Relaxed surfaces of CaBi2O6 (I4/m)

Miller indices refer to the conventional cell with roughly a = 11.2 Å, c = 10.2 Å. A slab's termination, or an adsorbate's site, needn't be the most stable one. Unless it was free, the lattice is the bulk crystal's, which may come from another functional.

A (141) slab (32 Bi, 16 Ca and 96 O atoms), relaxed in r2SCAN:
144
Lattice="15.0962 0 0 6.0299 16.0295 0 0 0 25.4586" pbc="T T F"
O 12.172 12.115 7.416
O 6.359 5.236 7.618
O 7.914 12.954 7.601
Bi 13.54 8.263 7.773
O 18.726 12.64 7.797
O 15.724 8.31 7.853
O 11.164 7.937 7.989
O 4.091 3.008 8.135
O 13.108 11.596 8.123
Ca 5.847 13.36 8.195
O 13.242 6.235 8.418
Bi 9.511 12.127 8.408
O 9.097 5.651 8.503
O 5.901 8.281 8.475
O 12.931 15.973 8.495
Bi 7.311 6.707 8.668
Bi 11.174 6.141 8.845
O 5.485 11.127 8.919
Ca 12.812 13.848 9.043
Bi 18.313 11.211 9.081
O 1.292 0.109 9.162
Ca 8.867 3.423 9.194
Bi 5.083 4.354 9.196
O 11.148 4.085 9.297
O 3.574 5.898 9.269
O 8.424 8.388 9.299
O 16.258 10.961 9.309
O 10.527 13.673 9.432
Ca 2.757 1.916 9.62
O 6.663 2.97 9.631
Bi 6.915 9.825 9.556
O 18.218 9.212 9.663
O 13.909 8.662 9.803
Bi 16.04 8.878 9.794
O 16.221 3.719 10.031
O 8.302 11.291 10.023
Bi 6.651 0.939 10.191
O 8.876 1.314 10.179
O 6.287 5.9 10.249
O 5.528 14.034 10.306
O 16.153 6.804 10.424
Ca 4.583 7.64 10.363
O 4.53 0.635 10.513
Ca 13.934 6.435 10.739
O 3.886 3.788 10.91
Bi 2.369 5.239 10.884
O 11.51 6.262 10.869
O 14.157 1.294 10.976
O 18.446 12.013 10.951
Bi 6.65 15.801 11.001
O 12.53 14.87 11.086
O 13.526 4.195 11.248
O 6.07 9.185 11.305
Bi 10.395 14.708 11.302
O 9.36 3.845 11.476
Bi 11.452 4.216 11.507
O 8.326 14.546 11.465
Bi 15.199 2.959 11.742
O 1.62 1.485 11.799
O 15.925 9.327 11.848
O 17.928 14.865 11.836
Bi 19.55 13.457 12.01
O 3.478 6.705 12.057
Ca 8.071 12.36 12.115
O 10.394 12.699 12.106
O 7.1 1.444 12.207
Bi 9.202 1.8 12.166
O 11.289 2.186 12.209
O 16.267 4.608 12.548
O 5.825 11.931 12.532
Ca 17.254 11.011 12.619
O 15.496 12.697 12.705
Ca 12.938 0.724 12.839
O 20.727 15.068 12.753
O 13.925 7.128 12.91
O 15.301 15.834 12.926
O 3.807 9.55 13.25
Bi 5.895 9.935 13.293
O 7.996 10.291 13.251
Ca 13.056 15.405 13.343
O 11.619 5.031 13.401
Bi 16.673 14.308 13.449
O 10.732 15.066 13.353
O 14.267 2.408 13.61
O 18.294 12.9 13.623
Bi 14.993 8.777 13.717
O 13.476 10.25 13.66
Bi 3.644 7.519 13.952
O 5.736 7.891 13.983
O 12.8 13.219 13.994
O 9.026 2.55 14.154
O 16.667 7.54 14.21
Bi 10.731 13.057 14.157
O 8.596 12.895 14.373
O 11.21 7.948 14.549
O 16.035 10.442 14.482
Bi 14.476 11.964 14.457
O 17.777 15.752 14.507
O 3.586 5.473 14.59
Bi 12.727 6.497 14.574
Ca 16.258 5.3 14.72
O 10.567 11.1 14.946
O 14.04 4.931 15.035
Ca 10.513 4.096 15.095
O 8.81 5.835 15.209
O 15.598 13.731 15.152
O 6.22 10.422 15.28
Bi 8.446 10.796 15.268
O 6.794 0.445 15.435
O 13.972 8.016 15.427
Bi 14.152 2.858 15.665
O 1.187 3.073 15.656
O 11.975 2.523 15.796
O 8.433 8.765 15.828
Ca 12.34 9.819 15.838
Bi 8.182 1.91 15.903
O 10.599 14.092 16.027
O 13.934 0.774 16.149
O 6.673 3.348 16.159
O 11.522 5.837 16.189
O 3.948 7.651 16.162
Bi 10.014 7.382 16.262
Ca 6.229 8.312 16.264
O 13.804 11.627 16.297
Bi 11.879 0.524 16.377
Ca 8.315 13.916 16.416
O 9.612 0.608 16.54
Bi 3.922 5.595 16.613
Bi 7.785 5.029 16.791
O 9.196 3.455 16.983
O 16.951 5.501 17.04
O 5.999 6.085 16.956
O 8.195 11.792 16.964
Bi 11.615 15.638 17.05
O 1.988 0.139 17.336
O 11.005 8.727 17.323
Ca 15.279 14.405 17.264
O 3.932 3.798 17.47
O 14.469 3.426 17.606
Bi 1.557 3.473 17.686
O 17.496 15.125 17.662
O 8.738 6.499 17.84
O 13.212 14.811 17.858
O 8.954 15.65 18.043

A (120) slab (40 Bi, 20 Ca and 120 O atoms), relaxed in r2SCAN:
180
Lattice="10.1237 0 0 0 25.0408 0 0 0 28.6934" pbc="T T F"
O 3.112 5.677 7.096
O 7.011 5.677 7.096
O 3.098 23.789 7.145
O 7.025 23.789 7.145
O 0 5.62 7.197
O 0 23.37 7.566
Ca 5.062 5.268 8.119
Ca 5.062 24.557 8.064
O 5.062 2.887 8.349
Bi 1.662 24.389 8.333
Bi 8.461 24.389 8.333
Bi 1.691 5.213 8.362
Bi 8.432 5.213 8.362
O 1.676 3.088 8.452
O 8.447 3.088 8.452
O 0 0.52 9.041
O 3.201 0.68 9.033
O 6.922 0.68 9.033
O 1.989 7.236 9.43
O 8.135 7.236 9.43
Bi 3.388 2.643 9.681
Bi 6.735 2.643 9.681
O 3.284 4.713 9.842
O 6.84 4.713 9.842
O 0 5.215 9.821
O 5.062 6.988 9.835
O 1.954 15.853 9.843
O 8.17 15.853 9.843
Ca 0 2.679 9.999
O 1.849 23.213 10.037
O 8.274 23.213 10.037
O 5.062 23.377 10.173
O 5.062 15.501 10.355
Ca 0 7.575 10.508
Bi 3.412 8.062 10.6
Bi 6.712 8.062 10.6
Ca 0 16.731 10.647
O 5.062 2.242 10.949
O 5.062 9.397 10.932
Bi 3.398 16.656 10.892
Bi 6.726 16.656 10.892
O 0 20.567 10.877
O 3.358 20.738 10.98
O 6.766 20.738 10.98
O 1.906 2.24 11.207
O 8.218 2.24 11.207
O 1.745 9.284 11.179
O 8.378 9.284 11.179
O 1.868 18.156 11.227
O 8.256 18.156 11.227
O 5.062 17.96 11.296
Bi 3.389 22.846 11.425
Bi 6.734 22.846 11.425
Ca 0 22.953 11.395
Bi 1.675 20.046 12.084
Bi 8.448 20.046 12.084
O 0 -0.001 12.231
O 3.145 24.734 12.277
O 6.978 24.734 12.277
Ca 5.062 20.007 12.405
O 3.339 7.697 12.632
O 6.784 7.697 12.632
O 1.785 22.08 12.656
O 8.339 22.08 12.656
O 5.062 22.383 12.669
Ca 5.062 0.9 12.769
O 3.214 15.808 12.771
O 6.91 15.808 12.771
Bi 1.676 1.127 12.939
Bi 8.448 1.127 12.939
O 0 7.699 12.856
O 0 15.835 12.874
Bi 1.682 8.975 13.274
Bi 8.442 8.975 13.274
O 0 19.466 13.293
Ca 5.062 9.145 13.44
O 5.062 12.921 13.431
O 1.783 13.159 13.436
O 8.341 13.159 13.436
O 3.155 19.389 13.542
O 6.969 19.389 13.542
O 0 2.282 13.579
O 3.18 10.466 13.643
O 6.943 10.466 13.643
O 0 10.199 13.74
O 3.344 2.15 13.777
O 6.779 2.15 13.777
Ca 5.062 15.281 14.04
Bi 1.681 15.203 14.092
Bi 8.443 15.203 14.092
Bi 3.381 12.342 14.602
Bi 6.743 12.342 14.602
Ca 0 12.264 14.653
O 1.718 0.354 14.916
O 8.406 0.354 14.916
O 5.062 17.346 14.953
O 5.062 0.222 15.114
O 1.882 17.079 15.05
O 8.242 17.079 15.05
O 1.907 8.156 15.151
O 8.217 8.156 15.151
O 3.279 14.386 15.258
O 6.844 14.386 15.258
O 0 14.624 15.262
Ca 0 18.4 15.253
O 5.062 8.079 15.4
Bi 3.38 18.57 15.419
Bi 6.744 18.57 15.419
Bi 3.386 1.377 15.754
Bi 6.738 1.377 15.754
O 5.062 11.71 15.819
O 5.062 19.846 15.837
Ca 0 1.604 15.925
O 1.848 11.737 15.923
O 8.276 11.737 15.923
O 0 5.161 16.024
O 3.277 5.465 16.037
O 6.846 5.465 16.037
O 1.722 19.848 16.061
O 8.401 19.848 16.061
Ca 0 7.538 16.288
O 1.916 2.811 16.416
O 8.207 2.811 16.416
O 5.062 2.505 16.463
Bi 3.387 7.499 16.61
Bi 6.737 7.499 16.61
Ca 5.062 4.592 17.298
Bi 1.672 4.699 17.268
Bi 8.451 4.699 17.268
O 0 9.585 17.398
O 3.156 0.264 17.486
O 6.968 0.264 17.486
O 3.194 9.389 17.466
O 6.93 9.389 17.466
O 3.317 18.261 17.514
O 6.807 18.261 17.514
O 0 0.262 17.744
O 1.704 6.807 17.713
O 8.419 6.807 17.713
O 5.062 6.978 17.816
Bi 1.664 10.888 17.802
Bi 8.46 10.888 17.802
O 0 18.148 17.761
Ca 5.062 10.813 18.046
Bi 1.65 19.483 18.093
Bi 8.474 19.483 18.093
Ca 5.062 19.97 18.185
O 0 12.044 18.338
O 0 4.168 18.52
O 3.212 4.332 18.657
O 6.911 4.332 18.657
Ca 5.062 24.866 18.694
O 3.108 11.692 18.85
O 7.016 11.692 18.85
O 0 20.557 18.859
O 5.062 22.33 18.872
O 1.778 22.831 18.852
O 8.345 22.831 18.852
Bi 1.673 24.902 19.012
Bi 8.45 24.902 19.012
O 3.073 20.309 19.263
O 7.051 20.309 19.263
O 1.861 1.824 19.66
O 8.263 1.824 19.66
O 5.062 1.985 19.652
O 3.385 24.457 20.241
O 6.738 24.457 20.241
Bi 3.371 22.331 20.331
Bi 6.753 22.331 20.331
O 0 24.658 20.344
Bi 3.4 3.156 20.36
Bi 6.724 3.156 20.36
Ca 0 2.988 20.629
Ca 0 22.277 20.574
O 5.062 4.175 21.127
O 1.963 3.756 21.549
O 8.16 3.756 21.549
O 5.062 21.924 21.496
O 1.95 21.868 21.598
O 8.174 21.868 21.598
